Relaxed crystal structures

Ca2YNbO6 (P21/c), relaxed in r2SCAN:
{"group": "P2_1/n", "cell": {"a": 5.582, "b": 5.816, "c": 8.05, "beta": 89.88}, "sites": [["Ca", "4e", 0.9848, 0.0546, 0.2535], ["Y", "2b", 0.5, 0, 0], ["Nb", "2c", 0, 0.5, 0], ["O", "4e", 0.1137, 0.451, 0.2334], ["O", "4e", 0.7106, 0.3165, 0.0549], ["O", "4e", 0.1785, 0.2147, 0.9336]]}

LiLa2NbO6 (P21/c), relaxed in r2SCAN:
{"group": "P2_1/n", "cell": {"a": 5.62, "b": 5.777, "c": 7.949, "beta": 90.3}, "sites": [["La", "4e", 0.9898, 0.051, 0.2519], ["Li", "2b", 0.5, 0, 0], ["Nb", "2c", 0, 0.5, 0], ["O", "4e", 0.0936, 0.4689, 0.2404], ["O", "4e", 0.7136, 0.3101, 0.046], ["O", "4e", 0.1877, 0.2155, 0.9481]]}

Ca2ScNbO6 (P21/c), relaxed in r2SCAN:
{"group": "P2_1/n", "cell": {"a": 5.485, "b": 5.658, "c": 7.853, "beta": 90.04}, "sites": [["Ca", "4e", 0.9871, 0.0515, 0.2514], ["Sc", "2b", 0.5, 0, 0], ["Nb", "2c", 0, 0.5, 0], ["O", "4e", 0.098, 0.466, 0.2429], ["O", "4e", 0.7081, 0.3037, 0.0495], ["O", "4e", 0.1935, 0.2105, 0.946]]}

LiSc2NbO6 (R3), relaxed in r2SCAN:
{"group": "R3", "cell": {"a": 5.27, "c": 14.171}, "sites": [["Sc", "3a", 0, 0, 0.146], ["Sc", "3a", 0, 0, 0.3597], ["Li", "3a", 0, 0, 0.6472], ["Nb", "3a", 0, 0, 0.8571], ["O", "9b", 0.3215, 0.0423, 0.2529], ["O", "9b", 0.7047, 0.0095, 0.7597]]}

LiSc2NbO6 (Pmn21), relaxed in r2SCAN:
{"group": "Pmn2_1", "cell": {"a": 8.795, "b": 5.246, "c": 5.028}, "sites": [["Nb", "2a", 0, 0.7399, 0], ["Sc", "4b", 0.1968, 0.248, 0.0033], ["Li", "2a", 0, 0.1284, 0.5576], ["O", "2a", 0, 0.0714, 0.1927], ["O", "2a", 0, 0.4229, 0.8006], ["O", "4b", 0.155, 0.9243, 0.7601], ["O", "4b", 0.1657, 0.5944, 0.2098]]}

LiLu2NbO6 (Pmn21), relaxed in r2SCAN:
{"group": "Pmn2_1", "cell": {"a": 9.121, "b": 5.397, "c": 5.179}, "sites": [["Nb", "2a", 0, 0.7432, 0], ["Lu", "4b", 0.1986, 0.2495, 0.0093], ["Li", "2a", 0, 0.1168, 0.5631], ["O", "2a", 0, 0.0644, 0.2003], ["O", "2a", 0, 0.432, 0.8057], ["O", "4b", 0.1474, 0.924, 0.766], ["O", "4b", 0.1618, 0.6067, 0.2033]]}

LiLu2NbO6 (Pmn21), no spin, relaxed in r2SCAN:
{"group": "Pmn2_1", "cell": {"a": 9.107, "b": 5.2, "c": 5.392}, "sites": [["Nb", "2a", 0, 0.7413, 0.993], ["Lu", "4b", 0.1988, 0.7541, 0.4975], ["Li", "2a", 0, 0.306, 0.3636], ["O", "2a", 0, 0.944, 0.3097], ["O", "2a", 0, 0.5507, 0.6773], ["O", "4b", 0.1486, 0.5108, 0.1715], ["O", "4b", 0.1608, 0.9473, 0.8548]]}

LiY2NbO6 (P21/c), relaxed in r2SCAN:
{"group": "P2_1/n", "cell": {"a": 5.336, "b": 5.649, "c": 7.853, "beta": 92.11}, "sites": [["Y", "4e", 0.9728, 0.0694, 0.2574], ["Li", "2b", 0.5, 0, 0], ["Nb", "2c", 0, 0.5, 0], ["O", "4e", 0.1329, 0.4422, 0.2355], ["O", "4e", 0.7016, 0.3124, 0.0568], ["O", "4e", 0.1809, 0.211, 0.9233]]}
